Relaxed structures from a DFT study of Si substituting for W at the (114)[1-10] symmetric tilt grain boundary in C11b WSi2

They can include metastable forms and reference structures, such as a clean host or a free molecule. Learned potentials proposed many of the starting structures, and made any amorphous part.

A periodic cell (Si97W47), relaxed in r2SCAN with the first 24 atoms held:
144
Lattice="6.8128 -5.9878 0 6.8128 5.9878 0 0 0 24.0096" pbc="T T T"
Si 7.663 -3.423 0.211
Si 5.392 2.565 0.211
Si 9.934 2.565 0.211
W 2.41 -1.005 0.593
W 6.952 -1.005 0.593
W 11.494 -1.005 0.593
Si 2.732 1.498 1.086
Si 7.274 1.498 1.086
Si 11.815 1.498 1.086
Si 4.811 -1.777 1.706
Si 9.353 -1.777 1.706
Si 7.082 4.211 1.706
Si 1.899 0.114 22.129
Si 6.441 0.114 22.129
Si 10.982 0.114 22.129
Si 6.487 -2.533 22.416
Si 4.215 3.455 22.416
Si 8.757 3.455 22.416
W 6.388 -5.093 22.952
W 4.117 0.895 22.952
W 8.659 0.895 22.952
Si 4.546 -1.522 23.356
Si 9.088 -1.522 23.356
Si 6.817 4.466 23.356
W 7.2 -5.244 2.116
W 4.929 0.745 2.117
W 9.47 0.743 2.115
Si 7.101 -2.688 2.589
Si 4.83 3.299 2.59
Si 9.37 3.299 2.587
Si 2.613 -0.105 3.067
Si 7.154 -0.105 3.068
Si 11.697 -0.107 3.067
W 4.863 -3.532 3.565
W 9.405 -3.53 3.572
W 7.133 2.457 3.573
Si 4.873 -0.946 4.094
Si 9.418 -0.947 4.095
Si 7.145 5.042 4.096
Si 7.134 -4.381 4.541
Si 4.864 1.601 4.544
Si 9.408 1.603 4.537
W 2.605 -1.819 5.052
W 7.142 -1.814 5.058
W 4.875 4.163 5.064
Si 11.683 0.735 5.544
Si 2.589 0.746 5.553
Si 7.142 0.744 5.559
Si 4.867 -2.669 6.029
Si 9.408 -2.667 6.032
Si 7.141 3.319 6.034
W 0.327 -0.101 6.523
W 4.858 -0.098 6.547
W 9.412 -0.101 6.524
Si 7.132 -3.51 7.045
Si 9.41 2.466 7.031
Si 4.875 2.473 7.056
Si 11.683 -0.952 7.533
Si 2.574 -0.95 7.51
Si 7.136 -0.944 7.521
W 2.571 1.619 8.039
W 11.694 1.598 7.991
W 7.156 1.6 8.052
Si 4.823 -1.819 8.482
Si 9.41 -1.789 8.507
Si 7.118 4.21 8.521
Si 4.848 0.771 8.944
Si 7.153 -5.239 8.975
Si 9.491 0.742 8.955
W 7.063 -2.606 9.505
W 4.841 3.287 9.485
W 9.38 3.316 9.479
Si 11.748 -0.157 10.122
Si 2.591 -0.145 10.069
Si 7.358 -0.06 10.072
Si 4.805 -3.567 10.338
Si 9.432 -3.458 10.436
Si 7.134 2.523 10.439
W 9.545 -0.932 10.933
W 7.224 5.074 10.943
Si 5.556 -1.079 11.163
Si 4.452 1.216 11.332
Si 6.8 -4.476 11.353
Si 9.076 1.489 11.37
Si 3.773 -2.378 12.041
Si 8.215 -2.547 12.207
Si 5.909 3.388 12.208
W 2.116 1.011 12.608
W 6.59 0.965 12.615
W 11.224 1.093 12.567
Si 1.861 -1.49 13.085
Si 10.918 -1.455 13.093
Si 6.432 -1.527 13.313
Si 6.537 -4.184 13.729
Si 4.274 1.802 13.683
Si 8.808 1.819 13.683
W 8.718 -0.717 14.124
W 6.44 5.267 14.096
W 4.205 -0.712 14.187
Si 4.25 -3.262 14.587
Si 8.806 -3.292 14.615
Si 6.52 2.705 14.608
Si 1.94 0.118 15.088
Si 6.476 0.144 15.129
Si 11.036 0.128 15.077
W 6.507 -2.46 15.628
W 8.759 3.542 15.553
W 4.226 3.55 15.575
Si 6.485 -5.031 16.11
Si 4.214 0.971 16.117
Si 8.762 0.965 16.105
Si 6.489 4.392 16.549
Si 4.214 -1.59 16.57
Si 8.767 -1.592 16.566
W 8.754 -4.17 17.075
W 6.489 1.83 17.076
W 11.022 1.825 17.064
Si 1.939 -0.747 17.575
Si 6.484 -0.74 17.591
Si 11.024 -0.741 17.571
Si 6.484 -3.328 18.075
Si 4.211 2.671 18.054
Si 8.757 2.67 18.053
W 4.207 0.094 18.546
W 8.753 0.097 18.541
W 13.292 0.092 18.534
Si 4.207 -2.48 19.072
Si 8.75 -2.479 19.072
Si 6.478 3.509 19.071
Si 11.023 0.931 19.549
Si 1.938 0.931 19.552
Si 6.481 0.934 19.553
W 1.931 -1.621 20.035
W 6.474 -1.622 20.041
W 11.016 -1.62 20.035
Si 6.488 -4.22 20.529
Si 4.218 1.772 20.527
Si 8.759 1.771 20.526
Si 4.184 -0.761 20.987
Si 8.728 -0.76 20.985
Si 6.456 5.225 20.985
W 4.237 -3.343 21.503
W 8.779 -3.343 21.504
W 6.508 2.645 21.504

A periodic cell (Si97W47), relaxed in r2SCAN with the first 24 atoms held:
144
Lattice="6.8128 -5.9878 0 6.8128 5.9878 0 0 0 24.0096" pbc="T T T"
Si 7.663 -3.423 0.211
Si 5.392 2.565 0.211
Si 9.934 2.565 0.211
W 2.41 -1.005 0.593
W 6.952 -1.005 0.593
W 11.494 -1.005 0.593
Si 2.732 1.498 1.086
Si 7.274 1.498 1.086
Si 11.815 1.498 1.086
Si 4.811 -1.777 1.706
Si 9.353 -1.777 1.706
Si 7.082 4.211 1.706
Si 1.899 0.114 22.129
Si 6.441 0.114 22.129
Si 10.982 0.114 22.129
Si 6.487 -2.533 22.416
Si 4.215 3.455 22.416
Si 8.757 3.455 22.416
W 6.388 -5.093 22.952
W 4.117 0.895 22.952
W 8.659 0.895 22.952
Si 4.546 -1.522 23.356
Si 9.088 -1.522 23.356
Si 6.817 4.466 23.356
W 7.22 -5.239 2.115
W 4.95 0.748 2.115
W 9.49 0.748 2.117
Si 7.117 -2.683 2.593
Si 4.847 3.305 2.59
Si 9.388 3.3 2.586
Si 2.638 -0.103 3.066
Si 7.179 -0.102 3.072
Si 11.721 -0.101 3.072
W 4.89 -3.527 3.57
W 9.434 -3.527 3.565
W 7.162 2.46 3.567
Si 4.911 -0.944 4.096
Si 9.451 -0.943 4.098
Si 7.181 5.048 4.096
Si 7.171 -4.376 4.545
Si 4.903 1.608 4.54
Si 9.442 1.606 4.545
W 2.646 -1.817 5.049
W 7.185 -1.811 5.063
W 4.918 4.178 5.057
Si 2.645 0.755 5.543
Si 7.186 0.748 5.561
Si 11.726 0.752 5.563
Si 4.92 -2.668 6.04
Si 9.459 -2.661 6.029
Si 7.188 3.324 6.032
W 0.384 -0.085 6.527
W 4.923 -0.094 6.527
W 9.461 -0.095 6.532
Si 4.934 2.485 7.038
Si 7.193 -3.503 7.06
Si 9.467 2.464 7.052
Si 2.656 -0.967 7.464
Si 11.74 -0.916 7.531
Si 7.194 -0.932 7.551
W 2.669 1.613 8.003
W 7.202 1.617 8.031
W 11.744 1.615 8.043
Si 4.93 -1.795 8.522
Si 9.447 -1.788 8.512
Si 7.196 4.222 8.503
Si 4.97 0.764 8.945
Si 7.209 -5.207 8.987
Si 9.496 0.728 8.981
W 7.167 -2.658 9.515
W 9.44 3.316 9.473
W 4.925 3.366 9.466
Si 2.704 -0.199 9.824
Si 7.225 -0.134 10.16
Si 11.789 -0.116 10.175
Si 9.494 -3.469 10.39
Si 7.195 2.548 10.42
Si 4.911 -3.482 10.454
W 9.558 -0.973 10.945
W 7.373 5.128 10.943
W 4.95 -0.872 10.968
Si 9.074 1.441 11.349
Si 4.782 1.649 11.256
Si 6.838 -4.496 11.474
Si 2.812 0.439 12.087
Si 3.625 -2.579 12.207
Si 8.181 -2.63 12.194
Si 6.087 3.51 12.252
W 6.665 1.051 12.649
W 11.141 1.026 12.66
Si 10.886 -1.507 13.088
Si 6.335 -1.439 13.09
Si 8.553 4.432 13.156
Si 4.251 1.819 13.618
Si 8.798 1.811 13.707
Si 6.462 -4.214 13.773
W 8.654 -0.764 14.105
W 4.081 -0.703 14.074
W 6.35 5.221 14.151
Si 4.21 -3.293 14.615
Si 8.713 -3.312 14.606
Si 6.483 2.67 14.627
Si 1.838 0.142 15.059
Si 6.441 0.113 15.094
Si 10.949 0.109 15.098
W 6.428 -2.441 15.574
W 4.162 3.52 15.567
W 8.726 3.537 15.607
Si 6.413 -5.052 16.145
Si 4.147 0.955 16.089
Si 8.705 0.951 16.104
Si 8.72 -1.615 16.544
Si 4.157 -1.604 16.575
Si 6.435 4.373 16.57
W 8.694 -4.173 17.079
W 6.432 1.806 17.076
W 10.975 1.813 17.083
Si 10.98 -0.759 17.575
Si 1.894 -0.74 17.565
Si 6.439 -0.75 17.577
Si 4.171 2.66 18.05
Si 6.434 -3.326 18.062
Si 8.712 2.659 18.06
W 4.17 0.091 18.538
W 8.713 0.082 18.534
W 13.252 0.082 18.553
Si 4.173 -2.484 19.073
Si 8.716 -2.489 19.07
Si 6.445 3.499 19.073
Si 1.907 0.927 19.554
Si 6.451 0.923 19.553
Si 10.992 0.924 19.555
W 1.907 -1.626 20.038
W 6.449 -1.627 20.036
W 10.99 -1.627 20.036
Si 6.467 -4.222 20.529
Si 4.196 1.768 20.525
Si 8.739 1.765 20.526
Si 4.166 -0.764 20.985
Si 8.71 -0.767 20.985
Si 6.438 5.22 20.99
W 4.223 -3.346 21.507
W 8.766 -3.346 21.509
W 6.495 2.64 21.506

A periodic cell (Si97W47), relaxed in r2SCAN with the first 24 atoms held:
144
Lattice="6.8128 -5.9878 0 6.8128 5.9878 0 0 0 24.0096" pbc="T T T"
Si 7.663 -3.423 0.211
Si 5.392 2.565 0.211
Si 9.934 2.565 0.211
W 2.41 -1.005 0.593
W 6.952 -1.005 0.593
W 11.494 -1.005 0.593
Si 2.732 1.498 1.086
Si 7.274 1.498 1.086
Si 11.815 1.498 1.086
Si 4.811 -1.777 1.706
Si 9.353 -1.777 1.706
Si 7.082 4.211 1.706
Si 1.899 0.114 22.129
Si 6.441 0.114 22.129
Si 10.982 0.114 22.129
Si 6.487 -2.533 22.416
Si 4.215 3.455 22.416
Si 8.757 3.455 22.416
W 6.388 -5.093 22.952
W 4.117 0.895 22.952
W 8.659 0.895 22.952
Si 4.546 -1.522 23.356
Si 9.088 -1.522 23.356
Si 6.817 4.466 23.356
W 7.195 -5.237 2.114
W 4.925 0.751 2.112
W 9.467 0.751 2.113
Si 7.098 -2.679 2.592
Si 4.827 3.309 2.593
Si 9.369 3.31 2.593
Si 2.607 -0.093 3.073
Si 7.149 -0.093 3.073
Si 11.692 -0.095 3.072
W 4.858 -3.518 3.567
W 9.399 -3.517 3.569
W 7.129 2.471 3.568
Si 4.868 -0.929 4.097
Si 9.41 -0.931 4.097
Si 7.139 5.058 4.101
Si 7.129 -4.367 4.546
Si 4.858 1.623 4.545
Si 9.399 1.622 4.545
W 2.595 -1.797 5.058
W 7.138 -1.797 5.057
W 4.865 4.19 5.06
Si 2.587 0.765 5.56
Si 7.13 0.77 5.559
Si 11.671 0.766 5.558
Si 4.858 -2.646 6.033
Si 9.4 -2.647 6.037
Si 7.129 3.344 6.039
W 0.315 -0.072 6.535
W 4.858 -0.07 6.523
W 9.4 -0.075 6.528
Si 7.125 -3.489 7.051
Si 4.855 2.504 7.057
Si 9.395 2.508 7.053
Si 2.581 -0.906 7.536
Si 7.121 -0.91 7.523
Si 11.668 -0.915 7.532
W 2.58 1.64 8.031
W 7.116 1.645 8.025
W 11.662 1.636 8.015
Si 4.84 -1.75 8.501
Si 9.388 -1.748 8.515
Si 7.111 4.232 8.529
Si 7.13 -5.204 8.979
Si 4.86 0.786 8.966
Si 9.39 0.793 8.956
W 7.095 -2.63 9.486
W 4.828 3.356 9.508
W 9.361 3.365 9.476
Si 2.577 -0.107 10.137
Si 7.131 -0.1 10.062
Si 11.648 -0.113 10.081
Si 9.405 -3.455 10.391
Si 4.835 -3.439 10.385
Si 7.125 2.548 10.437
W 4.908 -0.872 10.916
W 9.395 -0.863 10.926
W 7.143 5.117 10.977
Si 6.788 -4.445 11.338
Si 9.164 1.567 11.316
Si 4.562 1.543 11.382
Si 8.129 -2.581 12.13
Si 5.849 3.419 12.241
Si 3.772 -2.56 12.274
W 6.85 0.906 12.567
W 2.097 1.048 12.636
W 11.327 1.015 12.551
Si 6.232 -1.548 12.966
Si 1.833 -1.516 13.062
Si 10.692 -1.423 13.159
Si 8.913 1.843 13.648
Si 6.6 -4.242 13.741
Si 4.245 1.782 13.722
W 4.139 -0.764 14.144
Si 8.354 -0.699 14.055
W 6.479 5.222 14.123
Si 4.304 -3.314 14.598
Si 8.819 -3.274 14.621
Si 6.563 2.667 14.557
Si 1.926 0.093 15.085
Si 6.322 0.121 15.077
Si 11.082 0.084 15.054
W 6.541 -2.437 15.576
W 4.258 3.51 15.585
W 8.79 3.489 15.576
Si 6.502 -5.067 16.115
Si 4.178 0.933 16.126
Si 8.773 0.94 16.11
Si 8.809 -1.667 16.619
Si 4.228 -1.621 16.562
Si 6.521 4.364 16.552
W 6.477 1.796 17.039
W 11.042 1.794 17.04
W 8.756 -4.2 17.087
Si 1.953 -0.772 17.578
Si 6.493 -0.766 17.576
Si 11.052 -0.771 17.576
Si 6.495 -3.336 18.048
Si 8.76 2.647 18.041
Si 4.219 2.647 18.066
W 4.217 0.071 18.54
W 8.767 0.077 18.519
W 13.302 0.073 18.538
Si 4.216 -2.499 19.066
Si 8.757 -2.499 19.076
Si 6.485 3.491 19.066
Si 6.484 0.914 19.549
Si 1.945 0.911 19.554
Si 11.035 0.913 19.552
W 1.938 -1.641 20.027
W 6.481 -1.632 20.03
W 11.019 -1.635 20.039
Si 6.494 -4.227 20.526
Si 4.222 1.758 20.53
Si 8.766 1.758 20.523
Si 4.187 -0.772 20.987
Si 8.731 -0.771 20.986
Si 6.46 5.216 20.987
W 4.241 -3.351 21.492
W 8.782 -3.351 21.499
W 6.514 2.637 21.493

A periodic cell (Si97W47), relaxed in r2SCAN with the first 24 atoms held:
144
Lattice="6.8128 -5.9878 0 6.8128 5.9878 0 0 0 24.0096" pbc="T T T"
Si 7.663 -3.423 0.211
Si 5.392 2.565 0.211
Si 9.934 2.565 0.211
W 2.41 -1.005 0.593
W 6.952 -1.005 0.593
W 11.494 -1.005 0.593
Si 2.732 1.498 1.086
Si 7.274 1.498 1.086
Si 11.815 1.498 1.086
Si 4.811 -1.777 1.706
Si 9.353 -1.777 1.706
Si 7.082 4.211 1.706
Si 1.899 0.114 22.129
Si 6.441 0.114 22.129
Si 10.982 0.114 22.129
Si 6.487 -2.533 22.416
Si 4.215 3.455 22.416
Si 8.757 3.455 22.416
W 6.388 -5.093 22.952
W 4.117 0.895 22.952
W 8.659 0.895 22.952
Si 4.546 -1.522 23.356
Si 9.088 -1.522 23.356
Si 6.817 4.466 23.356
W 7.213 -5.243 2.114
W 4.943 0.743 2.119
W 9.484 0.744 2.118
Si 7.112 -2.687 2.59
Si 4.842 3.299 2.59
Si 9.381 3.299 2.589
Si 2.628 -0.107 3.066
Si 7.171 -0.108 3.072
Si 11.713 -0.105 3.068
W 4.883 -3.53 3.567
W 9.422 -3.533 3.561
W 7.152 2.45 3.57
Si 4.893 -0.949 4.098
Si 9.446 -0.948 4.095
Si 7.167 5.036 4.09
Si 7.159 -4.381 4.543
Si 4.889 1.602 4.545
Si 9.431 1.602 4.542
W 2.629 -1.825 5.054
W 7.177 -1.82 5.077
W 4.902 4.165 5.053
Si 2.624 0.741 5.544
Si 7.166 0.737 5.571
Si 11.713 0.744 5.555
Si 4.898 -2.675 6.033
Si 9.458 -2.675 6.027
Si 7.166 3.305 6.028
W 0.352 -0.112 6.505
W 4.893 -0.107 6.545
W 9.458 -0.094 6.535
Si 7.203 -3.55 7.026
Si 9.426 2.47 7.044
Si 4.909 2.473 7.054
Si 7.191 -0.95 7.543
Si 2.59 -0.939 7.52
Si 11.704 -0.946 7.53
W 2.638 1.604 8.013
W 7.173 1.576 8.034
W 11.749 1.637 8.04
Si 4.736 -1.788 8.486
Si 9.438 -1.796 8.511
Si 7.125 4.193 8.496
Si 7.216 -5.254 8.929
Si 4.942 0.738 8.988
Si 9.45 0.741 8.976
W 4.86 3.314 9.478
W 9.361 3.311 9.461
Si 6.665 -2.707 9.704
Si 11.774 -0.16 10.092
Si 2.678 -0.127 10.135
Si 7.275 -0.12 10.266
Si 9.325 -3.416 10.362
Si 7.12 2.509 10.409
Si 4.619 -3.606 10.488
W 5.028 -0.995 10.907
W 7.27 5.08 10.896
W 9.59 -0.906 10.952
Si 4.437 1.451 11.326
Si 6.632 -4.574 11.415
Si 9.027 1.49 11.362
Si 5.938 3.453 12.176
Si 3.692 -2.519 12.315
Si 8.353 -2.499 12.322
W 2.006 1.069 12.604
W 6.529 1.046 12.653
W 11.093 1.018 12.671
Si 1.793 -1.465 13.083
Si 6.392 -1.477 13.085
Si 10.899 -1.488 13.131
Si 6.488 -4.169 13.732
Si 4.208 1.804 13.694
Si 8.742 1.826 13.703
W 4.158 -0.716 14.11
W 8.692 -0.701 14.136
W 6.402 5.279 14.094
Si 4.204 -3.286 14.644
Si 8.754 -3.286 14.636
Si 6.468 2.717 14.615
Si 1.912 0.125 15.077
Si 6.452 0.128 15.097
Si 10.989 0.122 15.119
W 6.457 -2.44 15.579
W 4.184 3.547 15.585
W 8.722 3.555 15.583
Si 6.451 -5.026 16.114
Si 4.183 0.967 16.107
Si 8.719 0.973 16.117
Si 4.185 -1.588 16.557
Si 8.727 -1.588 16.565
Si 6.457 4.397 16.555
W 8.722 -4.163 17.074
W 6.449 1.827 17.078
W 10.994 1.827 17.085
Si 1.913 -0.739 17.573
Si 6.454 -0.739 17.577
Si 10.997 -0.742 17.581
Si 6.457 -3.317 18.057
Si 4.184 2.67 18.058
Si 8.725 2.675 18.056
W 4.184 0.097 18.538
W 8.726 0.097 18.542
W 13.268 0.097 18.54
Si 4.186 -2.476 19.072
Si 8.728 -2.478 19.072
Si 6.457 3.512 19.071
Si 1.92 0.932 19.553
Si 6.461 0.934 19.553
Si 11.004 0.932 19.557
W 1.916 -1.619 20.038
W 6.459 -1.619 20.037
W 10.999 -1.62 20.039
Si 6.475 -4.216 20.526
Si 4.204 1.771 20.526
Si 8.745 1.772 20.526
Si 4.174 -0.761 20.985
Si 8.715 -0.761 20.986
Si 6.445 5.226 20.986
W 4.229 -3.342 21.506
W 8.77 -3.342 21.505
W 6.499 2.646 21.505

A periodic cell (Si97W47), relaxed in r2SCAN with the first 24 atoms held:
144
Lattice="6.8128 -5.9878 0 6.8128 5.9878 0 0 0 24.0096" pbc="T T T"
Si 7.663 -3.423 0.211
Si 5.392 2.565 0.211
Si 9.934 2.565 0.211
W 2.41 -1.005 0.593
W 6.952 -1.005 0.593
W 11.494 -1.005 0.593
Si 2.732 1.498 1.086
Si 7.274 1.498 1.086
Si 11.815 1.498 1.086
Si 4.811 -1.777 1.706
Si 9.353 -1.777 1.706
Si 7.082 4.211 1.706
Si 1.899 0.114 22.129
Si 6.441 0.114 22.129
Si 10.982 0.114 22.129
Si 6.487 -2.533 22.416
Si 4.215 3.455 22.416
Si 8.757 3.455 22.416
W 6.388 -5.093 22.952
W 4.117 0.895 22.952
W 8.659 0.895 22.952
Si 4.546 -1.522 23.356
Si 9.088 -1.522 23.356
Si 6.817 4.466 23.356
W 7.204 -5.232 2.112
W 4.933 0.754 2.113
W 9.475 0.755 2.113
Si 7.105 -2.675 2.595
Si 4.834 3.314 2.595
Si 9.376 3.313 2.594
Si 2.618 -0.089 3.074
Si 7.16 -0.09 3.075
Si 11.701 -0.089 3.075
W 4.869 -3.512 3.57
W 9.412 -3.512 3.569
W 7.14 2.474 3.567
Si 4.882 -0.925 4.1
Si 9.424 -0.924 4.103
Si 7.153 5.064 4.1
Si 7.143 -4.358 4.549
Si 4.872 1.629 4.548
Si 9.414 1.628 4.549
W 2.613 -1.79 5.057
W 7.153 -1.79 5.061
W 4.883 4.199 5.059
Si 2.607 0.777 5.561
Si 7.147 0.775 5.561
Si 11.689 0.776 5.567
Si 4.877 -2.637 6.042
Si 9.419 -2.634 6.043
Si 7.149 3.353 6.037
W 0.338 -0.059 6.528
W 4.879 -0.063 6.53
W 9.42 -0.061 6.537
Si 7.147 -3.475 7.064
Si 4.879 2.52 7.057
Si 9.421 2.512 7.057
Si 2.605 -0.9 7.529
Si 7.147 -0.902 7.538
Si 11.687 -0.895 7.542
W 2.605 1.656 8.023
W 7.149 1.652 8.016
W 11.689 1.652 8.037
Si 4.867 -1.741 8.52
Si 9.409 -1.739 8.533
Si 7.143 4.249 8.511
Si 7.159 -5.192 8.974
Si 4.884 0.807 8.966
Si 9.425 0.8 8.986
W 7.123 -2.617 9.517
W 4.858 3.386 9.487
W 9.399 3.377 9.486
Si 2.613 -0.085 10.066
Si 7.138 -0.092 10.072
Si 11.692 -0.097 10.133
Si 4.88 -3.42 10.424
Si 9.435 -3.424 10.419
Si 7.154 2.562 10.399
W 4.893 -0.829 10.936
W 7.22 5.122 10.943
W 9.426 -0.854 10.985
Si 4.644 1.605 11.344
Si 6.843 -4.452 11.364
Si 9.153 1.597 11.356
Si 3.705 -2.549 12.233
Si 8.202 -2.596 12.257
Si 6.033 3.443 12.268
W 2.29 0.968 12.53
W 6.874 1.02 12.499
W 11.312 1.048 12.608
Si 10.896 -1.475 13.048
Si 6.284 -1.413 13.005
Si 1.775 -1.497 13.064
Si 6.579 -4.171 13.742
Si 4.385 1.74 13.695
Si 8.931 1.73 13.743
W 4.094 -0.785 14.116
W 8.63 -0.834 14.192
W 6.403 5.245 14.159
Si 8.986 -3.394 14.503
Si 4.31 -3.274 14.63
Si 6.579 2.666 14.571
Si 6.395 0.111 14.971
Si 1.892 0.078 15.077
Si 10.979 0.083 15.071
Si 6.986 -2.495 15.562
W 4.261 3.499 15.57
W 8.745 3.515 15.58
Si 6.436 -5.1 16.146
Si 4.195 0.907 16.094
Si 8.716 0.917 16.099
Si 4.194 -1.657 16.537
Si 8.942 -1.602 16.61
Si 6.505 4.354 16.558
W 8.716 -4.162 17.039
W 6.463 1.764 17.042
W 11.001 1.786 17.07
Si 1.937 -0.777 17.568
Si 6.477 -0.765 17.566
Si 11.066 -0.769 17.587
Si 4.215 2.641 18.044
Si 8.736 2.653 18.04
Si 6.44 -3.394 18.078
W 4.193 0.069 18.512
W 8.763 0.074 18.526
W 13.292 0.058 18.555
Si 4.18 -2.509 19.072
Si 8.748 -2.507 19.073
Si 6.474 3.474 19.067
Si 1.932 0.908 19.549
Si 6.478 0.909 19.535
Si 11.022 0.911 19.566
W 1.926 -1.638 20.031
W 6.463 -1.641 20.003
W 11.014 -1.642 20.032
Si 6.486 -4.232 20.53
Si 4.215 1.754 20.524
Si 8.754 1.759 20.527
Si 4.177 -0.776 20.985
Si 8.728 -0.774 20.987
Si 6.452 5.208 20.992
W 4.237 -3.353 21.504
W 8.776 -3.351 21.494
W 6.506 2.629 21.489

A slab (Si97W47), relaxed in r2SCAN with the first 24 atoms held:
144
Lattice="6.8128 -5.9878 0 6.8128 5.9878 0 0 0 37.21" pbc="T T F"
Si 1.984 0.124 16.901
Si 6.526 0.124 16.901
Si 11.068 0.124 16.901
Si 6.538 -2.527 17.208
Si 4.267 3.461 17.208
Si 8.809 3.461 17.208
W 6.48 -5.102 17.763
W 4.209 0.886 17.763
W 8.751 0.886 17.763
Si 4.564 -1.54 18.155
Si 9.106 -1.54 18.155
Si 6.835 4.448 18.155
Si 7.688 -3.392 19.041
Si 5.416 2.596 19.041
Si 9.958 2.596 19.041
W 2.389 -0.975 19.374
W 6.931 -0.975 19.374
W 11.473 -0.975 19.374
Si 2.749 1.519 19.88
Si 7.291 1.519 19.88
Si 11.833 1.519 19.88
Si 4.812 -1.76 20.519
Si 9.355 -1.76 20.519
Si 7.083 4.228 20.519
Si 6.554 -5.511 6.497
Si 4.283 0.476 6.497
Si 8.824 0.476 6.497
W 2.011 0.801 7.522
W 6.553 0.801 7.522
W 11.095 0.801 7.522
Si 1.989 -1.67 7.927
Si 6.531 -1.67 7.927
Si 11.073 -1.67 7.927
Si 6.547 -4.018 8.268
Si 4.276 1.97 8.268
Si 8.817 1.97 8.268
W 4.269 -0.77 8.923
W 8.811 -0.77 8.923
W 6.54 5.218 8.923
Si 4.272 -3.314 9.294
Si 8.814 -3.314 9.294
Si 6.543 2.674 9.294
Si 1.999 0.068 9.887
Si 6.541 0.068 9.887
Si 11.083 0.068 9.887
W 6.542 -2.485 10.414
W 4.271 3.503 10.414
W 8.813 3.503 10.414
Si 6.541 -5.044 10.833
Si 4.27 0.944 10.833
Si 8.812 0.944 10.833
Si 4.27 -1.641 11.351
Si 8.812 -1.641 11.351
Si 6.541 4.347 11.351
W 8.813 -4.192 11.864
W 6.542 1.796 11.864
W 11.084 1.796 11.864
Si 1.999 -0.769 12.36
Si 6.541 -0.769 12.36
Si 11.083 -0.769 12.36
Si 6.542 -3.347 12.845
Si 4.271 2.641 12.845
Si 8.813 2.641 12.845
W 4.27 0.079 13.333
W 8.812 0.079 13.333
W 13.354 0.079 13.333
Si 4.269 -2.494 13.858
Si 8.811 -2.494 13.858
Si 6.54 3.494 13.858
Si 2 0.923 14.329
Si 6.542 0.923 14.329
Si 11.084 0.923 14.329
W 1.998 -1.629 14.841
W 6.54 -1.629 14.841
W 11.082 -1.63 14.841
Si 6.549 -4.224 15.323
Si 4.278 1.764 15.323
Si 8.82 1.764 15.323
Si 4.258 -0.766 15.773
Si 8.8 -0.766 15.773
Si 6.529 5.222 15.773
W 4.295 -3.345 16.299
W 8.837 -3.346 16.299
W 6.566 2.642 16.299
W 7.212 -5.218 20.926
W 4.941 0.769 20.926
W 9.48 0.768 20.924
Si 7.103 -2.659 21.409
Si 4.833 3.328 21.405
Si 9.374 3.328 21.403
Si 2.626 -0.076 21.878
Si 7.165 -0.077 21.88
Si 11.708 -0.075 21.877
W 4.872 -3.503 22.371
W 9.412 -3.502 22.373
W 7.141 2.484 22.372
Si 4.89 -0.913 22.923
Si 9.43 -0.915 22.917
Si 7.157 5.077 22.918
Si 7.147 -4.351 23.366
Si 4.875 1.633 23.364
Si 9.417 1.632 23.357
W 2.621 -1.787 23.851
W 7.162 -1.783 23.875
W 4.889 4.202 23.856
Si 2.607 0.773 24.375
Si 7.158 0.772 24.377
Si 11.693 0.777 24.378
Si 4.89 -2.633 24.846
Si 9.428 -2.639 24.846
Si 7.159 3.353 24.84
W 0.342 -0.058 25.348
W 9.424 -0.07 25.349
W 4.884 -0.065 25.368
Si 4.892 2.503 25.848
Si 9.429 2.486 25.831
Si 7.161 -3.495 25.873
Si 2.604 -0.918 26.363
Si 7.151 -0.911 26.408
Si 11.698 -0.907 26.356
W 2.636 1.639 26.822
W 7.157 1.643 26.814
W 11.712 1.658 26.811
Si 4.845 -1.816 27.307
Si 9.401 -1.795 27.319
Si 7.143 4.217 27.312
Si 7.142 -5.147 27.936
Si 9.496 0.802 27.867
Si 4.915 0.889 27.874
W 9.361 3.338 28.214
W 7.115 -2.613 28.337
W 4.876 3.393 28.262
Si 11.76 0.033 28.9
Si 2.482 0.114 28.915
Si 7.438 0.232 29.031
Si 4.771 -3.52 29.322
Si 9.483 -3.512 29.308
Si 6.96 2.495 29.335
Si 5.244 -0.878 29.61
W 9.533 -1.037 29.671
W 7.256 4.923 29.684
Si 3.096 -1.591 30.52
Si 7.29 -1.452 30.75
Si 11.801 -1.377 30.755
